Relaxed surfaces of AlAsSi2Te6 (R3)

Miller indices refer to the conventional cell with roughly a = 7.0 Å, c = 21.3 Å. A slab's termination, or an adsorbate's site, needn't be the most stable one. Unless it was free, the lattice is the bulk crystal's, which may come from another functional.

A (0001) slab (2 Al, 2 As, 4 Si and 12 Te atoms), relaxed in r2SCAN with the first 8 atoms held:
20
Lattice="6.9318 0 0 -3.4659 6.0031 0 0 0 25.2606" pbc="T T F"
Si 0 0 10.081
Te 4.501 0.064 10.754
Te 1.27 2.073 10.754
Te 4.626 3.866 10.754
Te 2.188 0.067 14.507
Te 5.78 1.861 14.507
Te 2.43 4.075 14.507
Si 0 4.002 15.174
Te 2.428 0.078 7.133
Te 5.651 2.064 7.133
Te 2.319 3.862 7.133
Si 0 0 7.801
Al 3.466 2.001 8.942
As 0 4.002 8.94
Al 0 0 16.32
As 3.466 2.001 16.322
Si 0 4.002 17.455
Te 4.744 0.065 18.126
Te 1.15 1.863 18.126
Te 4.504 4.076 18.126
